Relaxed structures from a DFT study of an O vacancy near the interface of orthorhombic Hf0.5Zr0.5O2(100) on amorphous SiO2

They can include metastable forms and reference structures, such as a clean host or a free molecule. Learned potentials proposed many of the starting structures, and made any amorphous part.

A periodic cell (Hf25O173Si37Zr25), relaxed in r2SCAN:
260
Lattice="11.3069 0 0 0.0483 11.343 0 0 0 25.8547" pbc="T T T"
O 2.749 5.79 0.024
O 9.658 8.037 0.013
O 2.239 10.289 0.022
O 10.954 10.384 0.013
O 6.72 1.117 0.17
O 4.506 7.817 0.214
O 9.319 1.927 0.28
O 0.381 6.887 0.316
O 7.056 8.765 0.286
O 4.938 4.258 0.383
Zr 2.271 2.17 1.001
Zr 9.121 4.157 0.95
Hf 1.095 5.039 1.224
Zr 4.527 5.957 1.246
Zr 11.286 8.69 1.158
Zr 6.809 10.725 1.254
Hf 5.862 2.863 1.356
Hf 8.206 7.429 1.389
Hf 3.543 9.516 1.361
Hf 10.453 0.669 1.454
O 8.753 10.774 1.739
O 4.184 1.766 1.826
O 6.492 6.303 1.822
O 10.857 3.696 1.917
O 1.886 8.409 1.87
O 7.638 3.383 2.433
O 5.307 10.161 2.45
O 0.876 1.172 2.516
O 3.066 5.633 2.571
O 8.826 5.688 2.603
O 9.91 7.992 2.554
O 6.45 1.077 2.734
O 1.922 3.466 2.747
O 11.034 10.292 2.676
O 4.15 7.966 2.76
O 5.225 4.124 3.021
O 7.471 8.719 2.985
O 2.963 10.793 2.957
O 9.717 1.623 3.146
O 0.647 6.176 3.055
Zr 4.596 0.639 3.631
Zr 6.996 5.184 3.64
Zr 0.172 2.905 3.734
Zr 2.375 7.387 3.685
Zr 9.243 9.766 3.71
Hf 7.901 1.877 4.029
Hf 5.656 8.647 4.018
Hf 1.2 10.98 4.011
Hf 3.386 4.141 4.055
Hf 10.223 6.396 4.057
O 3.489 2.057 4.527
O 5.796 6.591 4.504
O 1.228 8.878 4.498
O 8.037 11.147 4.53
O 10.278 4.339 4.574
O 5.024 10.413 5.035
O 0.473 1.336 5.099
O 7.261 3.633 5.072
O 2.736 5.862 5.123
O 9.53 8.175 5.075
O 8.42 5.906 5.249
O 6.135 1.369 5.325
O 3.92 8.137 5.316
O 10.694 10.454 5.265
O 1.651 3.603 5.359
O 6.921 8.867 5.716
O 2.457 11.138 5.707
O 9.135 2.078 5.772
O 4.66 4.317 5.762
O 0.158 6.605 5.753
Zr 2.292 1.859 6.35
Zr 9.067 4.156 6.328
Zr 4.555 6.399 6.325
Zr 0.052 8.701 6.292
Zr 6.821 10.961 6.301
Hf 10.329 0.693 6.644
Hf 8.096 7.487 6.623
Hf 3.625 9.741 6.631
Hf 5.835 2.947 6.683
Hf 1.321 5.196 6.695
O 6.406 6.292 7.146
O 1.901 8.613 7.146
O 4.128 1.803 7.223
O 10.913 4.037 7.208
O 8.658 10.869 7.171
O 0.8 1.178 7.643
O 3.113 5.712 7.716
O 9.875 8.008 7.661
O 5.381 10.287 7.669
O 7.599 3.488 7.75
O 11.015 10.273 7.839
O 8.754 5.748 7.87
O 4.25 8.036 7.905
O 6.523 1.207 7.967
O 1.966 3.444 8.004
O 9.744 1.792 8.442
O 0.733 6.317 8.389
O 7.494 8.608 8.356
O 3.037 10.886 8.387
O 5.219 4.008 8.455
Zr 2.486 7.481 8.917
Zr 9.197 9.786 8.903
Zr 4.743 0.696 8.981
Zr 0.159 2.936 8.993
Zr 6.922 5.274 8.952
Hf 10.188 6.477 9.207
Hf 1.195 10.883 9.166
Hf 5.681 8.748 9.312
Hf 7.912 1.98 9.363
Hf 3.406 4.089 9.391
O 5.673 6.656 9.72
O 1.186 8.824 9.659
O 10.292 4.408 9.846
O 3.508 2.012 10.016
O 8.23 11.314 9.951
O 0.607 1.262 10.158
O 2.718 5.877 10.297
O 9.592 8.207 10.254
O 5.146 10.508 10.255
O 7.294 3.75 10.443
O 8.397 6.024 10.429
O 10.685 10.438 10.38
O 6.165 1.513 10.612
O 3.886 8.255 10.593
O 1.589 3.596 10.678
O 11.293 6.594 11.046
O 7.006 8.977 10.966
O 4.651 4.335 11.088
O 2.221 10.865 11.148
O 9.156 2.239 11.158
Zr 2.175 1.594 11.548
Zr 9.044 4.32 11.523
Zr 4.449 6.447 11.502
Zr 0.131 8.718 11.464
Hf 10.02 0.465 11.707
Zr 6.766 10.997 11.653
Hf 1.221 5.324 11.89
Hf 8.23 7.598 11.866
Hf 5.917 3.087 12.124
O 6.388 6.386 12.194
O 1.826 8.243 12.297
Hf 3.338 9.55 12.322
O 10.878 4.024 12.538
O 8.484 11.127 12.589
O 0.272 1.517 12.666
O 3.002 5.825 12.884
O 9.898 8.214 12.895
O 3.491 0.969 12.958
O 8.797 5.843 13.015
O 5.197 10.374 13.044
O 10.987 10.361 12.971
O 6.109 1.278 13.104
O 4.626 7.744 13.25
O 1.927 3.274 13.305
O 7.477 3.829 13.253
Si 0.301 2.919 13.448
O 4.564 3.428 13.61
Si 6.122 7.244 13.618
O 7.298 8.302 13.565
Si 4.833 0.483 13.737
O 0.798 5.85 13.836
Si 10.34 9.303 14.036
Si 7.855 5.166 14.175
O 2.72 9.859 14.199
Si 3.196 3.498 14.425
Si 2.281 6.114 14.381
O 6.538 6.034 14.666
O 0.312 8.742 14.834
O 11.088 2.752 14.916
O 9.179 9.586 15.125
O 2.902 4.869 15.223
O 2.531 7.44 15.244
Si 1.884 8.932 15.209
O 4.835 0.584 15.353
O 2.942 2.306 15.496
O 8.782 4.952 15.478
O 0.473 0.297 15.889
Si 11.196 1.77 16.197
Si 4.191 1.713 16.332
O 9.597 7.329 16.422
O 9.667 1.492 16.625
O 5.16 3.009 16.572
Si 9.217 8.904 16.612
Si 9.512 5.74 16.705
O 1.784 9.555 16.723
O 10.911 5.003 17.075
Si 0.532 10.516 17.093
O 0.683 2.646 17.303
O 7.646 2.909 17.315
O 10.429 9.713 17.338
O 7.795 9.017 17.439
O 3.816 1.115 17.79
Si 6.182 3.358 17.779
Si 8.869 2.055 17.898
Si 11.202 3.793 18.138
O 8.71 5.533 18.069
O 6.203 4.923 18.213
O 0.643 0.113 18.415
O 8.342 0.799 18.749
O 9.864 3.047 18.713
Si 7.101 8.775 18.92
O 5.783 2.372 19.007
Si 7.436 5.666 19.003
Si 4.353 1.639 19.235
O 5.49 8.928 19.242
O 7.3 7.231 19.319
O 0.738 4.286 19.4
O 0.754 9.283 19.578
O 1.504 6.78 19.699
O 3.39 2.747 19.907
O 7.851 9.816 19.906
Si 0.38 10.82 19.866
Si 8.611 11.231 20.059
O 4.549 0.443 20.275
O 10.167 10.973 20.324
O 7.716 4.916 20.403
Si 1.281 5.361 20.447
Si 1.569 8.215 20.436
O 3.11 8.71 20.527
Si 4.72 8.674 20.676
O 5.242 4.421 20.9
O 1.248 0.141 20.995
Si 3.795 3.765 21.108
O 2.701 4.929 21.062
O 8.013 0.711 21.312
O 5.11 7.293 21.432
Si 6.699 4.514 21.59
O 0.292 5.592 21.709
O 5.196 9.807 21.73
Si 4.693 0.001 21.83
O 0.717 8.15 21.826
O 7.154 3.096 22.178
Si 7.249 1.52 22.447
Si 1.727 0.453 22.489
O 3.879 2.997 22.527
O 3.292 0.081 22.607
O 5.793 0.855 22.636
O 6.648 5.663 22.739
Si 0.428 6.838 22.752
O 1.52 2.009 22.851
Si 5.469 6.764 22.922
Si 2.684 2.847 23.637
O 0.971 10.931 23.598
O 4.237 6.027 23.666
O 10.446 6.797 23.712
O 1.767 6.859 23.66
O 8.117 1.384 23.811
O 2.126 4.343 23.837
O 5.935 8.021 23.858
Si 2.756 5.756 24.264
O 3.126 2.159 25.002
Si 0.994 11.048 25.199
Si 7.928 1.941 25.292
Si 10.255 6.482 25.312
Si 5.648 8.68 25.297
O 7.451 3.449 25.622
O 10.764 4.843 25.627
O 5.125 10.178 25.672
O 0.699 1.193 25.827
O 8.684 5.928 25.824

A periodic cell (Hf25O173Si37Zr25, charge +2), relaxed in HSE06:
260
Lattice="11.3069 0 0 0.0483 11.343 0 0 0 25.8547" pbc="T T T"
O 2.694 5.638 0.048
O 9.65 8.057 0.07
O 11.151 10.331 0.113
O 6.737 1.117 0.155
O 9.306 1.962 0.305
O 4.981 4.271 0.345
O 0.377 6.934 0.34
O 4.465 7.8 0.259
O 7.021 8.771 0.29
O 2.431 10.935 0.272
Zr 9.113 4.189 0.952
Zr 2.398 1.712 1.144
Zr 4.53 5.91 1.233
Zr 6.805 10.737 1.245
Hf 5.918 2.873 1.311
Hf 1.043 5.213 1.297
Zr 11.236 8.671 1.281
Hf 8.162 7.439 1.402
Hf 3.595 9.585 1.404
Hf 10.398 0.653 1.456
O 4.292 1.633 1.746
O 8.738 10.774 1.704
O 6.454 6.321 1.831
O 1.885 8.56 1.81
O 10.88 3.829 1.946
O 1.995 3.421 2.393
O 7.631 3.42 2.415
O 0.847 1.137 2.511
O 5.321 10.202 2.479
O 3.016 5.69 2.556
O 8.785 5.696 2.6
O 9.841 7.986 2.61
O 6.487 1.101 2.729
O 10.959 10.301 2.741
O 4.115 8.05 2.795
O 5.194 4.155 2.942
O 0.612 6.299 2.967
O 7.45 8.75 2.977
O 2.976 10.921 2.955
O 9.736 1.703 3.109
Zr 6.975 5.189 3.642
Zr 4.678 0.642 3.698
Zr 0.173 2.907 3.685
Zr 2.411 7.438 3.716
Zr 9.205 9.75 3.77
Hf 7.915 1.899 4.033
Hf 3.385 4.154 4.002
Hf 5.666 8.653 4.045
Hf 1.19 10.966 4.045
Hf 10.175 6.395 4.088
O 3.479 2.084 4.425
O 10.294 4.327 4.546
O 5.798 6.605 4.493
O 1.246 8.896 4.492
O 8.06 11.182 4.535
O 7.247 3.64 5.044
O 5.025 10.419 5.044
O 0.458 1.347 5.063
O 2.731 5.883 5.079
O 9.52 8.172 5.099
O 1.639 3.619 5.208
O 8.422 5.895 5.237
O 6.127 1.369 5.3
O 3.92 8.137 5.324
O 10.705 10.437 5.297
O 4.64 4.325 5.681
O 0.169 6.62 5.694
O 6.948 8.9 5.697
O 2.466 11.173 5.693
O 9.131 2.092 5.758
Zr 2.273 1.876 6.31
Zr 9.06 4.144 6.334
Zr 4.541 6.397 6.328
Zr 0.038 8.698 6.324
Zr 6.825 10.974 6.325
Hf 8.079 7.488 6.647
Hf 10.318 0.697 6.657
Hf 5.809 2.959 6.675
Hf 1.311 5.201 6.67
Hf 3.613 9.752 6.653
O 6.388 6.3 7.126
O 1.883 8.644 7.137
O 4.1 1.81 7.171
O 10.909 4.053 7.17
O 8.647 10.886 7.177
O 0.807 1.192 7.603
O 7.585 3.497 7.717
O 3.095 5.731 7.67
O 9.873 8.008 7.656
O 5.383 10.294 7.653
O 10.994 10.284 7.849
O 6.494 1.226 7.936
O 1.955 3.461 7.924
O 8.737 5.749 7.852
O 4.228 8.045 7.894
O 0.726 6.335 8.329
O 7.492 8.618 8.333
O 9.748 1.82 8.411
O 5.201 4.029 8.397
O 3.038 10.892 8.371
Zr 6.916 5.269 8.946
Zr 2.473 7.482 8.912
Zr 9.19 9.784 8.919
Zr 4.731 0.697 8.971
Zr 0.164 2.934 8.971
Hf 10.186 6.464 9.206
Hf 1.195 10.874 9.175
Hf 5.675 8.747 9.313
Hf 7.908 1.975 9.358
Hf 3.396 4.077 9.38
O 1.183 8.822 9.65
O 5.683 6.655 9.694
O 10.3 4.399 9.823
O 8.234 11.318 9.927
O 3.5 2.011 9.98
O 0.606 1.27 10.121
O 9.585 8.203 10.236
O 5.149 10.521 10.223
O 2.718 5.876 10.255
O 7.295 3.752 10.407
O 8.401 6.01 10.407
O 10.682 10.433 10.38
O 6.163 1.512 10.582
O 1.593 3.592 10.624
O 3.884 8.245 10.563
O 7.007 8.993 10.934
O 4.652 4.342 11.038
O 11.3 6.595 11.01
O 9.143 2.241 11.131
O 2.225 10.881 11.126
Zr 2.164 1.588 11.532
Zr 9.037 4.311 11.509
Zr 4.441 6.445 11.473
Zr 0.108 8.71 11.462
Zr 6.743 11.004 11.643
Hf 10.004 0.462 11.709
Hf 1.214 5.314 11.873
Hf 8.215 7.593 11.853
Hf 5.907 3.093 12.115
O 6.369 6.393 12.162
O 1.804 8.255 12.265
Hf 3.323 9.537 12.33
O 10.871 4.013 12.513
O 0.274 1.52 12.632
O 8.451 11.147 12.562
O 2.994 5.837 12.842
O 3.477 0.992 12.934
O 9.885 8.209 12.876
O 8.783 5.837 12.981
O 5.176 10.399 13.017
O 10.948 10.353 12.961
O 6.088 1.287 13.073
O 7.475 3.839 13.219
O 4.613 7.752 13.202
O 1.919 3.281 13.272
Si 0.298 2.915 13.435
O 7.277 8.304 13.527
O 4.548 3.439 13.568
Si 6.104 7.247 13.589
Si 4.812 0.503 13.723
O 0.8 5.847 13.797
Si 10.321 9.288 14.035
Si 7.845 5.176 14.157
O 2.702 9.858 14.184
Si 2.278 6.122 14.349
Si 3.188 3.505 14.4
O 6.519 6.037 14.625
O 0.304 8.735 14.81
O 11.091 2.734 14.898
O 9.167 9.561 15.125
O 2.904 4.88 15.182
O 2.524 7.444 15.209
Si 1.868 8.932 15.2
O 4.818 0.608 15.334
O 2.936 2.322 15.474
O 8.763 4.984 15.462
O 0.457 0.312 15.924
Si 11.171 1.782 16.206
Si 4.177 1.732 16.326
O 9.587 7.333 16.454
O 9.635 1.525 16.612
O 5.139 3.028 16.564
Si 9.212 8.907 16.628
Si 9.481 5.745 16.717
O 1.772 9.553 16.707
O 10.872 5.004 17.09
Si 0.534 10.518 17.108
O 0.647 2.658 17.315
O 7.607 2.92 17.326
O 10.428 9.723 17.335
O 7.793 9.028 17.453
O 3.795 1.14 17.785
Si 6.146 3.382 17.78
Si 8.835 2.067 17.893
O 8.661 5.518 18.064
Si 11.161 3.797 18.154
O 6.16 4.941 18.229
O 0.684 0.08 18.449
O 8.323 0.802 18.739
O 9.826 3.048 18.72
Si 7.094 8.779 18.927
O 5.732 2.41 19.01
Si 7.402 5.676 19.011
Si 4.345 1.613 19.241
O 7.312 7.241 19.332
O 5.481 8.894 19.254
O 0.683 4.289 19.427
O 0.738 9.236 19.591
O 1.543 6.746 19.752
O 7.814 9.837 19.914
Si 0.375 10.774 19.881
O 3.365 2.623 20.035
Si 8.609 11.233 20.039
O 4.619 0.381 20.225
O 10.156 10.94 20.291
O 7.65 4.931 20.42
Si 1.581 8.196 20.449
Si 1.257 5.334 20.481
O 3.107 8.72 20.535
Si 4.714 8.65 20.681
O 5.194 4.337 20.988
O 1.2 0.057 21.076
O 2.646 4.834 21.116
Si 3.75 3.686 21.196
O 8.074 0.732 21.308
O 5.051 7.262 21.459
Si 6.669 4.497 21.616
O 0.273 5.608 21.744
O 5.205 9.773 21.744
Si 4.792 11.319 21.787
O 0.75 8.154 21.857
O 7.189 3.103 22.21
Si 7.287 1.522 22.428
Si 1.767 0.385 22.522
O 3.346 0.111 22.571
O 5.832 0.85 22.592
O 3.802 2.986 22.665
O 6.588 5.636 22.777
Si 0.411 6.858 22.77
Si 5.405 6.726 22.939
O 1.478 1.911 22.969
Si 2.567 2.857 23.71
O 4.169 5.995 23.703
O 10.425 6.846 23.734
O 1.716 6.865 23.738
O 1.144 10.837 23.716
O 8.14 1.378 23.811
O 1.974 4.34 23.845
O 5.867 7.979 23.89
Si 2.684 5.718 24.271
O 2.925 2.35 25.204
Si 7.944 1.948 25.275
Si 10.233 6.528 25.319
Si 5.607 8.647 25.317
Si 1.052 11.169 25.27
O 7.457 3.451 25.627
O 10.769 4.908 25.669
O 5.086 10.149 25.706
O 0.565 1.29 25.839
O 8.674 5.943 25.835

A periodic cell (Hf25O173Si37Zr25, charge +1, net moment 1 μB), relaxed in HSE06:
260
Lattice="11.3069 0 0 0.0483 11.343 0 0 0 25.8547" pbc="T T T"
O 9.684 7.99 0.03
O 2.83 5.949 0.05
O 11.191 10.223 0.063
O 6.764 1.081 0.192
O 0.389 6.826 0.219
O 4.634 7.818 0.213
O 9.33 1.902 0.286
O 7.136 8.796 0.293
O 2.458 10.761 0.274
O 4.893 4.192 0.436
Hf 1.077 4.997 0.946
Zr 2.416 1.867 0.985
Zr 9.109 4.141 0.961
Zr 4.591 5.94 1.233
Zr 11.316 8.567 1.232
Zr 6.866 10.721 1.296
Hf 10.475 0.602 1.441
Hf 5.91 2.82 1.366
Hf 8.209 7.406 1.4
Hf 3.653 9.552 1.402
O 8.808 10.743 1.729
O 4.252 1.614 1.805
O 6.525 6.26 1.84
O 1.953 8.459 1.769
O 10.909 3.733 1.856
O 2.018 3.436 2.448
O 7.695 3.353 2.429
O 0.957 1.098 2.469
O 5.38 10.151 2.504
O 3.208 5.622 2.608
O 8.849 5.644 2.587
O 9.902 7.944 2.568
O 6.503 1.064 2.749
O 11.044 10.241 2.698
O 4.181 7.974 2.759
O 0.693 6.224 2.875
O 5.306 4.021 3.04
O 7.506 8.705 2.981
O 3.047 10.77 3.021
O 9.808 1.637 3.099
Zr 0.261 2.875 3.628
Zr 2.422 7.34 3.631
Zr 4.683 0.595 3.698
Zr 7.039 5.135 3.654
Zr 9.276 9.708 3.738
Hf 7.979 1.848 4.027
Hf 3.442 4.109 4.009
Hf 10.294 6.327 4.02
Hf 5.7 8.607 4.041
Hf 1.249 10.92 4.013
O 3.516 2.026 4.468
O 10.361 4.276 4.513
O 5.864 6.559 4.498
O 1.285 8.826 4.468
O 8.117 11.132 4.529
O 0.517 1.313 5.033
O 7.315 3.592 5.059
O 2.775 5.843 5.087
O 9.59 8.119 5.06
O 5.078 10.38 5.063
O 1.696 3.578 5.228
O 8.496 5.849 5.226
O 6.187 1.325 5.319
O 3.986 8.099 5.316
O 10.753 10.399 5.272
O 4.692 4.291 5.712
O 0.224 6.566 5.678
O 7.003 8.862 5.696
O 2.497 11.12 5.703
O 9.188 2.054 5.751
Zr 2.317 1.831 6.3
Zr 9.114 4.11 6.312
Zr 4.587 6.362 6.313
Zr 0.092 8.65 6.28
Zr 6.871 10.927 6.314
Hf 10.373 0.658 6.628
Hf 8.14 7.443 6.614
Hf 3.664 9.708 6.637
Hf 5.86 2.917 6.675
Hf 1.368 5.159 6.656
O 6.439 6.271 7.121
O 1.929 8.601 7.13
O 4.146 1.775 7.189
O 10.955 4.018 7.165
O 8.692 10.866 7.181
O 0.838 1.158 7.587
O 9.917 7.977 7.638
O 7.634 3.465 7.716
O 3.143 5.693 7.677
O 5.428 10.26 7.667
O 8.784 5.717 7.848
O 11.041 10.244 7.828
O 1.996 3.422 7.934
O 4.272 8.013 7.892
O 6.535 1.189 7.967
O 0.763 6.301 8.324
O 7.54 8.591 8.332
O 9.786 1.791 8.411
O 5.249 3.997 8.41
O 3.083 10.859 8.37
Zr 6.953 5.246 8.929
Zr 2.508 7.454 8.894
Zr 9.238 9.757 8.897
Zr 4.762 0.663 8.973
Zr 0.193 2.908 8.956
Hf 10.226 6.439 9.193
Hf 1.234 10.84 9.153
Hf 5.717 8.727 9.304
Hf 7.948 1.949 9.357
Hf 3.433 4.054 9.365
O 5.717 6.635 9.687
O 1.22 8.789 9.651
O 10.333 4.378 9.83
O 3.556 1.992 10
O 8.32 11.302 9.97
O 0.662 1.241 10.087
O 2.742 5.848 10.249
O 9.617 8.179 10.232
O 5.176 10.494 10.249
O 7.318 3.727 10.403
O 8.429 5.993 10.405
O 10.731 10.402 10.366
O 6.21 1.475 10.621
O 1.623 3.562 10.627
O 3.906 8.224 10.552
O 7.038 8.986 10.944
O 4.679 4.334 11.04
O 11.332 6.577 11.011
O 9.173 2.233 11.134
O 2.271 10.862 11.114
Zr 2.185 1.561 11.518
Zr 9.049 4.298 11.501
Zr 4.461 6.431 11.452
Zr 0.139 8.689 11.455
Hf 9.984 0.426 11.671
Zr 6.742 10.986 11.691
Hf 8.242 7.582 11.843
Hf 1.233 5.278 11.86
Hf 5.905 3.064 12.109
O 6.39 6.414 12.149
O 1.83 8.263 12.283
Hf 3.358 9.53 12.328
O 10.867 4 12.523
O 0.28 1.494 12.577
O 8.455 11.149 12.598
O 3.011 5.827 12.827
O 9.901 8.203 12.882
O 10.963 10.348 12.948
O 3.463 0.978 12.969
O 8.78 5.825 12.991
O 6.074 1.286 13.127
O 5.182 10.407 13.089
O 7.449 3.836 13.212
O 4.622 7.767 13.178
O 1.887 3.274 13.28
Si 0.276 2.866 13.411
O 7.298 8.312 13.53
O 4.519 3.418 13.555
Si 6.112 7.27 13.569
Si 4.793 0.517 13.788
O 0.81 5.857 13.774
Si 10.344 9.293 14.029
Si 7.805 5.175 14.14
O 2.717 9.867 14.189
Si 2.286 6.126 14.323
Si 3.163 3.507 14.387
O 6.483 6.046 14.604
O 11.006 2.613 14.845
O 0.319 8.729 14.81
O 9.217 9.605 15.143
O 2.901 4.888 15.169
O 2.546 7.442 15.189
Si 1.886 8.925 15.186
O 4.765 0.672 15.411
O 2.872 2.35 15.481
O 8.672 4.976 15.479
O 0.342 0.241 16.009
Si 11.039 1.715 16.188
Si 4.109 1.827 16.375
O 9.51 7.337 16.422
O 5.071 3.138 16.534
O 9.492 1.542 16.608
Si 9.216 8.922 16.629
Si 9.403 5.754 16.709
O 1.796 9.518 16.707
O 10.796 4.985 17.009
Si 0.552 10.441 17.17
O 0.539 2.595 17.272
O 7.499 3.055 17.345
O 7.795 9.126 17.43
O 10.461 9.626 17.412
Si 6.04 3.575 17.752
O 3.68 1.399 17.883
Si 8.704 2.151 17.875
Si 11.096 3.786 18.069
O 6.099 5.155 18.121
O 8.641 5.57 18.105
O 0.875 11.233 18.545
O 8.096 0.934 18.725
O 9.758 3.085 18.688
Si 7.082 8.898 18.897
Si 7.335 5.797 18.987
O 5.548 2.766 19.06
O 0.728 4.308 19.244
O 5.469 9.051 19.19
O 7.304 7.363 19.302
Si 4.25 1.855 19.35
O 1.316 6.881 19.672
O 7.794 9.936 19.91
Si 8.453 0.035 20.009
Si 0.316 10.892 20.02
O 10.072 11.201 20.128
O 4.698 0.542 20.153
O 0.548 9.325 20.219
Si 1.143 5.403 20.316
O 3.302 2.665 20.401
O 7.451 5.021 20.391
O 3.094 8.708 20.438
Si 1.577 8.176 20.612
Si 4.7 8.793 20.614
O 2.557 5.052 20.989
O 0.99 0.427 21.151
O 7.983 0.839 21.305
O 5.052 4.407 21.268
O 5.202 7.449 21.369
Si 3.552 3.893 21.458
O 0.046 5.492 21.518
Si 4.68 0.162 21.727
Si 6.588 4.611 21.684
O 5.066 9.938 21.702
O 1.159 7.775 22.139
O 7.201 3.239 22.25
O 3.256 0.396 22.402
Si 7.231 1.647 22.441
Si 1.681 0.617 22.576
O 5.74 1.043 22.568
O 6.595 5.796 22.803
Si 0.404 6.465 22.762
Si 5.485 6.972 22.883
O 3.369 3.59 23.048
O 1.37 2.077 23.204
O 4.137 6.412 23.585
O 1.552 5.806 23.704
O 10.405 6.729 23.667
O 1.206 10.87 23.675
O 8.083 1.414 23.803
O 6.011 8.206 23.818
Si 2.488 2.805 24.159
Si 2.759 6.638 24.424
O 3.298 1.714 25.02
Si 7.945 1.921 25.3
Si 10.19 6.464 25.266
Si 5.736 8.731 25.304
Si 1.125 11.055 25.262
O 1.85 3.54 25.526
O 10.682 4.828 25.565
O 7.446 3.418 25.663
O 5.188 10.196 25.747
O 0.622 1.174 25.819
O 8.642 5.908 25.825
